Relaxed structures from a DFT study of CO adsorbed on bare Ti(0001)

They can include metastable forms and reference structures, such as a clean host or a free molecule. Learned potentials proposed many of the starting structures, and made any amorphous part.

A slab (COTi64, net moment 10.7 μB), relaxed in rev-vdW-DF2 with the first 32 atoms held:
66
Lattice="11.6682 0 0 -5.8341 10.1049 0 0 0 23.9136" pbc="T T F"
Ti 0 1.684 4.982
Ti 2.917 1.684 4.982
Ti 5.834 1.684 4.982
Ti 8.751 1.684 4.982
Ti -1.459 4.211 4.982
Ti 1.459 4.211 4.982
Ti 4.375 4.211 4.982
Ti 7.293 4.211 4.982
Ti -2.917 6.737 4.982
Ti 0 6.737 4.982
Ti 2.917 6.737 4.982
Ti 5.834 6.737 4.982
Ti -4.375 9.262 4.982
Ti -1.459 9.262 4.982
Ti 1.459 9.262 4.982
Ti 4.375 9.262 4.982
Ti 1.459 0.842 7.287
Ti 4.375 0.842 7.287
Ti 7.293 0.842 7.287
Ti 10.209 0.842 7.287
Ti 0 3.369 7.287
Ti 2.918 3.369 7.287
Ti 5.834 3.369 7.287
Ti 8.751 3.369 7.287
Ti -1.459 5.895 7.287
Ti 1.459 5.895 7.287
Ti 4.375 5.895 7.287
Ti 7.293 5.895 7.287
Ti -2.917 8.421 7.287
Ti 0 8.421 7.287
Ti 2.918 8.421 7.287
Ti 5.834 8.421 7.287
Ti 2.813 1.703 9.643
Ti 5.83 1.713 9.64
Ti 8.838 1.701 9.641
Ti -1.45 4.281 9.634
Ti 1.435 4.282 9.631
Ti -0.011 1.688 9.661
Ti 4.421 4.157 9.736
Ti 7.238 4.159 9.734
Ti -2.96 6.69 9.651
Ti 2.944 6.686 9.652
Ti -0.01 6.826 9.728
Ti 5.824 6.752 9.674
Ti -1.421 9.221 9.68
Ti 1.405 9.22 9.682
Ti -4.378 9.309 9.684
Ti 4.361 9.308 9.682
Ti 4.242 0.845 11.8
Ti 7.433 0.84 11.806
Ti 0.005 3.391 11.771
Ti 2.837 3.386 11.805
Ti 8.835 3.381 11.805
Ti -1.455 5.933 11.83
Ti 1.452 5.935 11.831
Ti 7.267 5.887 11.846
Ti -2.947 8.369 11.781
Ti 2.949 8.362 11.784
Ti 5.835 8.407 11.839
Ti 1.405 0.837 11.886
Ti 10.264 0.836 11.886
Ti 4.403 5.886 11.853
Ti 0.001 8.543 12.031
Ti 5.839 3.315 12.067
C 5.836 1.568 12.959
O 5.833 0.201 13.084

A slab (COTi64, net moment 3.6 μB), relaxed in vdW-DF2 with the first 32 atoms held:
66
Lattice="11.8977 0 0 -5.9488 10.3037 0 0 0 24.384" pbc="T T F"
Ti 0 1.717 5.08
Ti 2.975 1.717 5.08
Ti 5.949 1.717 5.08
Ti 8.924 1.717 5.08
Ti -1.487 4.294 5.08
Ti 1.487 4.294 5.08
Ti 4.461 4.294 5.08
Ti 7.436 4.294 5.08
Ti -2.975 6.869 5.08
Ti 0 6.869 5.08
Ti 2.975 6.869 5.08
Ti 5.949 6.869 5.08
Ti -4.461 9.445 5.08
Ti -1.487 9.445 5.08
Ti 1.487 9.445 5.08
Ti 4.461 9.445 5.08
Ti 1.487 0.859 7.43
Ti 4.461 0.859 7.43
Ti 7.436 0.859 7.43
Ti 10.41 0.859 7.43
Ti 0 3.435 7.43
Ti 2.975 3.435 7.43
Ti 5.949 3.435 7.43
Ti 8.924 3.435 7.43
Ti -1.487 6.011 7.43
Ti 1.487 6.011 7.43
Ti 4.461 6.011 7.43
Ti 7.436 6.011 7.43
Ti -2.975 8.586 7.43
Ti 0 8.586 7.43
Ti 2.975 8.586 7.43
Ti 5.949 8.586 7.43
Ti 2.884 1.738 9.827
Ti 5.95 1.735 9.828
Ti 9.012 1.737 9.828
Ti -1.47 4.362 9.822
Ti 1.471 4.363 9.822
Ti -3.012 6.821 9.845
Ti 3.012 6.821 9.845
Ti 0 1.727 9.851
Ti 4.512 4.237 9.927
Ti 7.386 4.239 9.926
Ti 5.95 6.876 9.862
Ti 0 6.955 9.911
Ti -1.449 9.402 9.873
Ti 1.447 9.403 9.874
Ti -4.458 9.488 9.871
Ti 4.458 9.488 9.871
Ti 4.303 0.856 12.045
Ti 7.597 0.855 12.048
Ti 0 3.468 12.012
Ti 2.883 3.452 12.035
Ti 9.015 3.452 12.034
Ti -3.017 8.529 12.022
Ti 3.016 8.529 12.022
Ti 1.435 0.857 12.111
Ti 10.464 0.856 12.112
Ti 4.494 5.994 12.087
Ti 7.405 5.994 12.088
Ti -1.477 6.055 12.063
Ti 1.477 6.055 12.063
Ti 5.949 8.564 12.067
Ti 5.95 3.37 12.298
Ti -0.001 8.705 12.254
C 5.948 1.588 13.193
O 5.948 0.204 13.332

A slab (COTi64, net moment 5.7 μB), relaxed in RPBE with the first 32 atoms held:
66
Lattice="11.8731 0 0 -5.9366 10.2824 0 0 0 24.3336" pbc="T T F"
Ti 0 1.714 5.069
Ti 2.969 1.714 5.069
Ti 5.936 1.714 5.069
Ti 8.905 1.714 5.069
Ti -1.484 4.285 5.069
Ti 1.484 4.285 5.069
Ti 4.452 4.285 5.069
Ti 7.421 4.285 5.069
Ti -2.969 6.855 5.069
Ti 0 6.855 5.069
Ti 2.969 6.855 5.069
Ti 5.936 6.855 5.069
Ti -4.452 9.425 5.069
Ti -1.484 9.425 5.069
Ti 1.484 9.425 5.069
Ti 4.452 9.425 5.069
Ti 1.484 0.857 7.415
Ti 4.452 0.857 7.415
Ti 7.421 0.857 7.415
Ti 10.388 0.857 7.415
Ti 0 3.428 7.415
Ti 2.969 3.428 7.415
Ti 5.936 3.428 7.415
Ti 8.905 3.428 7.415
Ti -1.484 5.998 7.415
Ti 1.484 5.998 7.415
Ti 4.452 5.998 7.415
Ti 7.421 5.998 7.415
Ti -2.969 8.569 7.415
Ti 0 8.569 7.415
Ti 2.969 8.569 7.415
Ti 5.936 8.569 7.415
Ti 2.904 1.713 9.811
Ti 5.937 1.728 9.795
Ti 8.968 1.712 9.812
Ti -1.457 4.33 9.835
Ti 1.458 4.331 9.835
Ti -2.999 6.799 9.839
Ti 2.999 6.799 9.839
Ti -4.466 9.452 9.845
Ti 4.466 9.452 9.845
Ti 0 1.743 9.855
Ti 4.507 4.225 9.909
Ti 7.367 4.227 9.908
Ti 0 6.947 9.903
Ti 5.937 6.865 9.861
Ti -1.444 9.397 9.854
Ti 1.442 9.398 9.855
Ti 4.33 0.869 12.038
Ti 7.545 0.868 12.041
Ti 2.9 3.436 12.02
Ti 8.974 3.436 12.019
Ti -3.003 8.532 11.992
Ti 3.001 8.532 11.992
Ti 1.451 0.847 12.067
Ti 10.423 0.846 12.068
Ti 0 3.457 12.054
Ti -1.474 6.042 12.058
Ti 1.474 6.042 12.058
Ti 4.477 5.974 12.071
Ti 7.397 5.974 12.072
Ti 5.936 8.554 12.063
Ti -0.001 8.715 12.22
Ti 5.937 3.35 12.294
C 5.936 1.597 13.196
O 5.936 0.226 13.344

A slab (Ti64, net moment 2.3 μB), relaxed in RPBE with the first 32 atoms held:
64
Lattice="11.8731 0 0 -5.9366 10.2824 0 0 0 24.3336" pbc="T T F"
Ti 0 1.714 5.069
Ti 2.969 1.714 5.069
Ti 5.936 1.714 5.069
Ti 8.905 1.714 5.069
Ti -1.484 4.285 5.069
Ti 1.484 4.285 5.069
Ti 4.452 4.285 5.069
Ti 7.421 4.285 5.069
Ti -2.969 6.855 5.069
Ti 0 6.855 5.069
Ti 2.969 6.855 5.069
Ti 5.936 6.855 5.069
Ti -4.452 9.425 5.069
Ti -1.484 9.425 5.069
Ti 1.484 9.425 5.069
Ti 4.452 9.425 5.069
Ti 1.484 0.857 7.415
Ti 4.452 0.857 7.415
Ti 7.421 0.857 7.415
Ti 10.388 0.857 7.415
Ti 0 3.428 7.415
Ti 2.969 3.428 7.415
Ti 5.936 3.428 7.415
Ti 8.905 3.428 7.415
Ti -1.484 5.998 7.415
Ti 1.484 5.998 7.415
Ti 4.452 5.998 7.415
Ti 7.421 5.998 7.415
Ti -2.969 8.569 7.415
Ti 0 8.569 7.415
Ti 2.969 8.569 7.415
Ti 5.936 8.569 7.415
Ti 0.001 1.715 9.867
Ti 2.97 1.714 9.867
Ti 5.938 1.712 9.867
Ti 8.904 1.712 9.867
Ti -1.483 4.282 9.867
Ti 1.484 4.284 9.868
Ti 4.453 4.284 9.867
Ti 7.423 4.284 9.867
Ti -2.968 6.856 9.867
Ti 0.003 6.854 9.867
Ti 2.969 6.853 9.867
Ti 5.936 6.855 9.867
Ti -4.451 9.423 9.867
Ti -1.485 9.424 9.867
Ti 1.485 9.427 9.867
Ti 4.455 9.425 9.867
Ti 1.486 0.856 12.071
Ti 4.455 0.855 12.072
Ti 7.422 0.856 12.074
Ti 10.391 0.856 12.072
Ti 0.002 3.426 12.073
Ti 2.97 3.427 12.072
Ti 5.939 3.426 12.071
Ti 8.907 3.426 12.072
Ti -1.482 5.997 12.071
Ti 1.486 5.996 12.074
Ti 4.454 5.997 12.073
Ti 7.423 5.997 12.072
Ti -2.967 8.568 12.074
Ti 0.002 8.568 12.071
Ti 2.971 8.568 12.07
Ti 5.939 8.567 12.073
